Relaxed structures: amorphous Al57Si24Hf19 oxide

A learned potential made each cell by melting and quenching, and DFT then relaxed it at 0 K.

A cell of the glass, with its volume free (Al22Hf7O65Si9), relaxed in r2SCAN+rVV10:
103
Lattice="10.7026 0 0 0 10.7026 0 0 0 10.7026" pbc="T T T"
O 4.016 1.844 0.003
Al 2.962 7.806 0.044
Al 3.48 0.079 0.079
O 4.675 4.937 0.079
Hf 8.011 7.462 0.14
Al 2.462 2.469 0.438
Si 7.995 0.225 0.533
O 1.742 0.877 0.486
O 1.288 7.319 0.455
O 9.579 0.22 0.59
O 7.303 9.368 0.824
O 4.559 7.598 0.856
Si 5.079 5.998 1.213
O 6.698 6.223 1.327
Al 5.358 9.287 1.274
Al 0.336 0.495 1.427
O 9.343 6.619 1.498
O 7.36 1.233 1.62
O 0.59 4.831 1.646
O 3.793 10.11 1.689
Al 0.368 6.641 1.809
O 5.481 3.031 1.899
O 2.652 3.133 2.067
O 8.042 3.828 2.338
Si 6.993 2.595 2.452
O 4.339 5.673 2.581
O 0.216 1.906 2.746
Al 1.088 3.522 2.792
O 0.46 10.136 2.784
Hf 8.118 5.752 2.998
Al 4.137 2.863 3.142
O 5.638 9.41 3.069
O 0.974 7.355 3.248
O 7.58 7.661 3.315
Al 4.027 10.312 3.505
O 3.916 1.286 3.733
O 2.956 8.936 3.947
O 6.836 2.291 4.04
Al 1.229 9.078 3.96
Si 10.662 0.825 4.059
Si 6.427 8.387 4.096
O 9.197 0.091 4.162
O 1.317 4.299 4.27
O 6.57 5.188 4.268
Al 4.725 5.682 4.267
O 9.65 6.009 4.356
O 4.297 3.928 4.651
O 5.27 7.395 4.698
O 1.255 0.2 4.898
Hf 1.121 6.096 4.883
Al 7.002 3.676 5.098
O 3.115 6.415 5.057
Al 3.75 8.132 5.344
O 10.424 1.877 5.409
O 6.938 9.194 5.363
O 8.679 3.938 5.63
O 0.728 8.32 5.574
O 4.432 9.847 5.553
Hf 8.251 10.474 5.822
Al 9.196 5.571 6.015
Al 1.134 1.324 6.465
O 5.048 1.581 6.491
O 0.206 5.335 6.635
O 8.011 1.518 6.695
Al 9.331 2.696 6.696
Hf 4.207 3.424 6.691
O 6.249 3.681 6.666
Si 4.779 0.038 6.836
O 2.359 2.589 6.812
O 8.14 6.54 6.899
Si 0.289 9.071 6.959
O 9.462 9.478 6.987
O 3.373 7.965 7.16
O 3.018 5.088 7.441
O 1.215 10.396 7.359
O 6.243 10.493 7.601
O 0.084 2.501 7.699
O 5.309 6.241 7.734
Si 3.752 6.511 7.948
Hf 1.234 4.105 7.958
O 3.698 10.596 7.999
Hf 6.619 2.174 8.091
Al 6.972 6.618 8.124
O 8.36 3.411 8.208
O 0.956 8.166 8.163
Al 2.524 9.333 8.221
O 4.832 3.051 8.655
O 6.865 8.093 9.15
Al 6.428 9.8 9.216
O 0.347 5.524 9.3
O 3.108 6.778 9.375
O 7.71 5.672 9.541
Al 0.383 7.26 9.559
O 7.471 0.486 9.691
Si 8.127 4.077 9.681
O 9.575 7.971 9.896
O 1.569 3.46 10.011
O 2.624 9.36 9.994
O 6.849 3.137 10.098
O 5.115 10.018 10.34
Al 5.123 3.264 10.517
O 9.368 3.783 10.618
Al 0.233 4.42 10.672

A cell of the glass, with its volume free (Al20Hf7O62Si9), relaxed in r2SCAN+rVV10:
98
Lattice="10.5754 0 0 0 10.5754 0 0 0 10.5754" pbc="T T T"
O 8.679 4.007 0.182
Al 0.604 7.676 0.326
Si 6.033 0.713 0.374
O 5.942 2.286 0.383
O 6.814 8.181 0.439
O 10.019 9.249 0.528
O 9.502 6.921 0.56
O 2.826 1.69 0.729
O 0.52 3.238 0.66
O 2.19 6.384 0.719
O 4.564 7.331 0.765
Si 0.084 0.155 0.902
Al 8.479 8.406 0.916
Al 3.869 5.466 1.018
Al 2.961 7.993 1.134
Si 1.989 2.874 1.423
O 2.986 4.068 1.511
O 5.677 4.775 1.647
O 9.524 1.033 1.706
O 5.836 0.258 1.917
O 1.317 10.5 1.908
O 1.169 7.888 2.075
Hf 5.707 8.679 2.192
Hf 9.884 3.534 2.443
O 3.58 8.981 2.433
O 7.921 9.129 2.419
O 1.246 2.476 2.837
O 0.308 5.128 2.776
Al 1.664 6.228 2.761
O 7.902 3.97 2.907
O 3.507 6.126 2.881
Al 8.823 10.517 2.93
Si 6.309 4.096 2.993
O 5.982 7.069 3.212
O 5.63 2.65 3.361
Hf 1.657 9.342 3.453
Al 6.082 0.93 3.625
O 10.189 9.85 3.836
Si 4.759 6.327 3.948
O 7.865 0.995 3.967
O 5.56 9.778 4.073
O 5.444 4.829 4.234
O 10.105 2.892 4.45
O 1.59 7.224 4.377
Al 1.368 2.757 4.644
O 2.885 3.55 4.582
O 2.881 10.136 4.81
Al 4.513 3.126 4.851
O 4.915 1.253 5.137
Al 8.805 1.966 5.221
O 4.321 7.115 5.227
Si 4.44 10.253 5.173
Al 9.646 9.593 5.498
Si 1.272 7.399 5.943
O 8.234 8.786 5.965
O 9.752 0.714 6.085
O 0.476 8.781 6.094
O 7.662 2.728 6.177
O 1.547 2.122 6.362
O 4.969 3.441 6.504
O 0.436 6.163 6.634
O 4.756 9.511 6.594
Al 4.32 7.648 6.864
O 2.521 7.612 6.986
Al 6.317 2.511 7.178
Si 2.286 2.832 7.7
O 5.131 6.296 7.683
Al 8.245 8.559 7.656
O 2.906 4.295 7.821
Hf 0.176 0.813 7.88
O 6.469 0.84 7.927
Al 4.658 4.588 7.949
Si 10.459 6.38 8.129
Al 5.417 9.925 8.248
O 1.739 10.114 8.162
O 9.02 7.091 8.26
O 9.144 10.005 8.304
O 3.271 1.708 8.388
O 6.646 8.642 8.397
O 0.892 2.721 8.576
O 6.137 3.612 8.554
Al 2.252 8.454 8.584
O 4.116 8.46 8.656
Al 8.014 0.673 8.866
O 9.161 1.99 8.853
O 10.162 5.024 9.007
O 0.865 7.339 9.058
Hf 5.641 7.157 9.585
Al 10.145 3.268 9.682
O 7.2 5.901 9.765
Hf 2.773 0.444 9.855
O 4.684 5.178 9.941
O 4.875 10.555 9.975
O 0.637 0.712 10.078
Al 8.865 5.691 10.085
O 7.464 0.204 10.429
Hf 6.484 4.071 10.435
O 2.22 8.922 10.389

A cell of the glass, with its volume free (Al20Hf7O62Si9), relaxed in r2SCAN+rVV10:
98
Lattice="10.3879 0 0 0 10.3879 0 0 0 10.3879" pbc="T T T"
O 9.335 8.996 0.036
O 2.189 4.653 0.092
O 9.642 4.313 0.242
O 7.315 5.623 0.167
O 6.638 8.432 0.334
O 2.199 1.243 0.541
O 1.882 9.041 0.547
O 0.674 6.869 0.638
Al 7.995 3.984 0.925
Al 5.588 9.772 0.869
O 6.443 0.923 1.025
Al 5.28 2.282 1.122
O 10.035 0.994 1.211
Al 6.946 6.962 1.239
Al 8.237 1.383 1.439
O 6.299 3.694 1.372
Si 2.761 5.373 1.505
O 3.194 6.945 1.611
Si 9.286 9.092 1.678
Si 1.071 1.388 1.856
O 3.938 4.412 1.858
Al 1.608 7.898 1.905
O 8.488 7.579 1.998
O 1.28 2.968 2.115
O 0.246 8.905 2.449
O 8.215 10.119 2.41
O 4.292 1.845 2.472
O 8.385 2.853 2.472
Al 5.481 4.725 2.498
O 5.801 6.462 2.461
O 5.46 9.147 2.527
O 1.589 5.324 2.664
O 8.247 5.399 3.157
O 1.429 0.761 3.281
Si 1.307 3.902 3.453
Si 8.837 6.863 3.487
Hf 4.359 7.633 3.493
O 2.409 8.146 3.615
Al 8.61 3.835 3.934
O 5.614 3.959 4.018
O 10.332 6.936 3.975
Hf 6.839 9.733 4.074
O 10.324 3.81 4.263
O 6.256 1.129 4.433
Hf 4.566 2.148 4.351
O 7.984 7.884 4.441
O 2.576 3.727 4.508
O 4.129 6.004 4.665
Al 1.146 7.86 4.82
Al 1.737 0.504 4.948
O 5.257 8.825 4.951
O 3.479 0.479 5.152
O 7.692 3.943 5.454
O 0.959 9.422 5.612
Al 2.787 5.165 5.714
Hf 5.715 4.968 5.815
O 1.567 6.578 6.011
O 7.796 9.818 6.091
O 4.773 3.173 6.22
O 9.403 6.083 6.342
Al 4.356 9.698 6.256
O 1.132 1.356 6.405
O 6.619 6.638 6.36
Hf 8.253 7.691 6.572
O 1.357 4.37 6.753
Si 0.44 5.714 6.964
O 3.867 8.251 7.024
Al 7.918 3.462 7.1
O 3.913 5.546 7.082
O 7.123 1.887 7.337
Al 0.461 10.2 7.253
Si 7.887 0.442 7.426
O 4.848 0.479 7.428
Al 1.288 2.748 7.467
O 10.064 8.571 7.698
O 9.433 0.752 7.768
O 9.463 3.519 7.814
O 6.596 4.404 7.896
Hf 4.991 2.278 7.986
Si 3.91 6.967 7.992
O 2.98 2.668 8.089
O 7.88 7.232 8.546
O 0.338 6.031 8.573
O 7.223 9.992 8.614
O 1.72 10.022 8.708
Al 6.685 5.923 8.863
O 2.565 7.19 8.874
O 5.157 6.713 8.982
O 0.92 2.68 9.245
Hf 0.871 8.054 9.301
Al 9.602 2.894 9.452
Al 7.862 8.699 9.489
Al 2.627 2.892 9.864
O 4.429 2.608 10.013
Si 2.612 10.216 10.121
Al 0.546 5.335 10.198
O 4.191 10.052 10.242
O 8.155 2.413 10.292

A cell of the glass, with its volume free (Al22Hf7O65Si9), relaxed in r2SCAN+rVV10:
103
Lattice="10.487 0 0 0 10.487 0 0 0 10.487" pbc="T T T"
O 10.407 2.198 0.002
O 5.777 6.525 0.102
O 8.146 8.183 0.191
O 7.874 2.641 0.406
O 2.652 4.979 0.363
O 10.401 6.866 0.442
Al 9.839 8.733 0.401
O 8.813 0.035 0.528
Si 1.415 1.954 0.549
Al 8.303 4.364 0.55
O 4.433 0.548 0.802
Al 5.858 1.868 0.846
Hf 6.862 9.647 0.835
O 1.468 0.384 0.983
Al 3.038 9.996 1.082
O 4.977 3.273 1.286
O 3.526 8.285 1.315
O 9.767 4.385 1.614
O 1.665 2.956 1.826
O 7.253 5.1 1.784
Al 0.257 5.969 1.921
Al 6.032 6.421 1.936
O 0.08 9.122 2.047
O 6.643 0.88 2.098
Hf 3.45 4.121 2.079
O 6.383 8.21 2.11
O 4.281 6.06 2.379
O 1.712 6.86 2.544
Si 3.23 7.33 2.613
O 9.383 6.722 2.844
Si 0.836 10.454 2.83
Al 0.088 3.183 2.865
O 0.079 1.39 2.968
O 2.544 10.287 2.98
O 0.774 4.832 3.471
Hf 8.296 5.132 3.59
Al 9.953 8.229 3.575
Al 6.282 0.849 3.832
O 6.591 6.504 3.766
Al 6.771 8.333 3.931
O 8.403 9.068 3.92
O 9.219 3.411 4.037
O 3.328 3.716 3.961
O 3.655 8.145 3.971
O 5.665 9.71 4.001
Al 3.935 10.053 4.141
O 0.286 9.768 4.331
O 4.67 1.377 4.418
O 7.752 1.057 4.735
O 6.841 4.122 4.773
Si 1.054 5.68 4.837
O 0.173 7.113 4.929
Al 9.159 10.419 5.029
Al 3.818 2.722 5.246
O 2.516 6.104 5.217
Al 6.546 5.951 5.512
O 8.347 5.912 5.696
O 6.625 7.945 5.748
Hf 8.1 2.835 5.785
O 3.509 9.755 5.842
O 9.85 1.319 6.015
O 2.521 1.632 5.973
O 0.611 4.699 6.042
O 4.821 6.025 6.021
Hf 3.419 7.635 6.057
O 9.037 8.983 6.444
Al 10.374 7.781 6.557
Al 0.86 1.456 6.834
O 4.168 3.557 6.792
Si 3.164 0.425 6.92
O 6.748 2.234 7.005
O 1.571 8.16 6.963
Si 7.463 8.595 6.987
Si 4.955 4.901 7.22
O 6.569 5.016 7.316
O 9.086 3.967 7.428
Si 0.188 4.223 7.508
Al 8.284 5.638 7.609
O 6.873 9.934 7.555
O 1.711 0.116 7.68
O 1.066 2.888 7.791
O 9.901 6.603 7.776
O 4.253 7.972 7.822
O 4.31 0.752 7.945
O 7.478 7.36 8.079
Al 7.09 1.044 8.171
O 4.188 5.336 8.603
Al 1.749 8.978 8.63
O 8.734 1.294 8.716
O 0.822 4.991 8.837
Hf 2.636 4.107 9.154
Al 0.45 6.766 9.279
O 2.148 7.244 9.29
O 0.143 8.786 9.311
Al 4.648 0.029 9.51
O 8.19 5.392 9.588
Hf 4.106 7.45 9.696
O 3.075 9.57 9.717
O 6.225 1.008 9.767
Al 7.313 6.924 9.799
O 5.578 9.009 9.921
O 2.574 2.303 9.969
Si 8.949 1.503 10.279
